Relaxed surfaces of Cu5MnSe4 (Imma)

Miller indices refer to the conventional cell with roughly a = 8.8 Å, b = 9.1 Å, c = 9.4 Å. A slab's termination, or an adsorbate's site, needn't be the most stable one. Unless it was free, the lattice is the bulk crystal's, which may come from another functional.

A (110) slab (40 Cu, 8 Mn and 32 Se atoms, net moment 34.2 μB), relaxed in r2SCAN with the first 28 atoms held:
80
Lattice="9.5844 0 0 0 12.4231 0 0 0 26.7007" pbc="T T F"
Se 5.083 3.304 11.719
Se 2.252 6.203 11.671
Se 0.291 9.515 11.719
Se 7.045 12.415 11.671
Se 2.54 0.25 11.925
Se 9.293 3.15 11.876
Se 7.332 6.462 11.925
Se 4.501 9.361 11.876
Cu 7.188 4.155 12.709
Cu 0 5.456 12.691
Cu 2.396 10.367 12.709
Cu 4.792 11.668 12.691
Mn 1.108 1.704 13.35
Cu 3.967 1.704 13.35
Mn 5.901 7.916 13.35
Cu 8.759 7.916 13.35
Cu 4.792 4.163 14.01
Cu 2.396 5.464 13.992
Cu 0 10.375 14.01
Cu 7.188 11.676 13.992
Se 9.293 0.258 14.825
Se 2.54 3.158 14.776
Se 4.501 6.47 14.825
Se 7.332 9.369 14.776
Se 5.083 0.104 14.981
Se 7.045 3.417 15.03
Se 0.291 6.316 14.981
Se 2.252 9.628 15.03
Se 6.852 10.075 8.342
Se 4.502 0.815 8.419
Se 7.465 3.032 8.424
Cu 9.435 4.444 8.355
Se 9.235 6.768 8.442
Se 2.487 9.187 8.483
Cu 7.199 5.381 8.614
Se 5.041 6.332 8.599
Cu 3.688 11.132 8.593
Se 2.052 3.445 8.65
Se 0.086 12.416 8.725
Cu 7.148 7.803 8.793
Cu 4.816 8.833 8.776
Mn 6.988 0.548 8.853
Cu 2.268 1.065 9.438
Cu 9.572 2.247 9.526
Cu 1.594 10.943 9.956
Mn 3.71 4.774 10.114
Mn 8.407 10.789 10.199
Cu 5.6 10.904 10.288
Cu 1.021 4.592 10.501
Cu 5.4 7.344 10.73
Cu 4.791 0.981 10.809
Cu 7.193 2.411 10.793
Cu 0.005 7.141 10.774
Cu 2.427 8.507 10.78
Cu 7.219 1.112 15.921
Cu 4.797 2.479 15.927
Cu 2.401 7.209 15.908
Cu 9.583 8.638 15.891
Cu 0.608 2.275 15.97
Cu 5.813 5.028 16.2
Cu 0.808 11.138 16.413
Mn 3.614 11.253 16.502
Mn 8.503 4.846 16.587
Cu 6.387 11.1 16.745
Cu 4.78 7.373 17.174
Cu 7.06 8.554 17.262
Mn 2.196 9.071 17.847
Cu 0.024 0.786 17.924
Cu 2.356 1.817 17.908
Se 4.879 9.626 17.976
Se 0.249 3.288 18.102
Cu 2.407 4.239 18.086
Se 6.844 6.175 18.051
Cu 8.48 10.91 18.108
Se 7.279 0.432 18.218
Se 4.443 2.852 18.259
Cu 4.643 5.176 18.345
Se 2.673 6.587 18.276
Se 9.294 8.805 18.282
Se 2.06 11.968 18.358

A (100) slab (30 Cu, 6 Mn and 24 Se atoms, net moment 24.2 μB), relaxed in r2SCAN with the first 20 atoms held:
60
Lattice="8.8695 0 0 0 9.5844 0 0 0 26.0767" pbc="T T F"
Mn 2.217 1.108 11.489
Se 0.181 2.54 11.489
Se 4.253 2.54 11.489
Cu 2.217 3.967 11.489
Cu 6.652 5.618 11.489
Se 4.616 7.045 11.489
Se 8.688 7.045 11.489
Mn 6.652 8.476 11.489
Cu 0 4.792 12.74
Cu 4.435 4.792 12.74
Se 6.652 0.291 13.554
Se 2.217 9.293 13.554
Cu 5.351 2.396 13.664
Cu 7.953 2.396 13.664
Cu 0.917 7.188 13.664
Cu 3.518 7.188 13.664
Se 6.652 4.501 13.774
Se 2.217 5.083 13.774
Cu 0 0 14.587
Cu 4.435 0 14.587
Se 0.207 2.14 7.033
Se 4.231 2.137 7.028
Se 4.641 7.445 7.032
Se 8.665 7.448 7.031
Mn 2.221 3.485 7.506
Mn 6.655 6.1 7.505
Cu 2.218 0.938 7.591
Cu 6.652 8.647 7.592
Cu 0 0.001 8.234
Cu 4.435 0 8.233
Cu 5.166 2.376 9.225
Cu 8.136 2.378 9.228
Se 6.65 4.384 9.23
Se 2.217 5.2 9.232
Cu 0.731 7.208 9.227
Cu 3.701 7.207 9.227
Se 6.653 0.429 9.538
Se 2.218 9.155 9.537
Cu 4.435 4.792 10.236
Cu 8.868 4.792 10.234
Se 0.425 2.425 15.584
Se 8.399 7.16 15.602
Se 4.21 2.431 15.74
Se 4.595 7.324 15.813
Cu 2.284 0.798 15.937
Mn 2.289 3.987 16.043
Cu 6.535 8.856 16.004
Mn 6.417 5.632 16.055
Cu 0.815 8.546 16.923
Cu 8.183 0.998 17.003
Cu 0.793 5.926 17.101
Cu 4.548 0.573 17.225
Cu 8.277 3.76 17.17
Cu 4.542 4.065 17.48
Cu 2.947 7.233 17.619
Cu 6.348 2.384 18.132
Se 2.453 9.453 18.237
Se 2.507 5.008 18.345
Se 6.573 0.091 18.361
Se 6.599 4.706 18.441
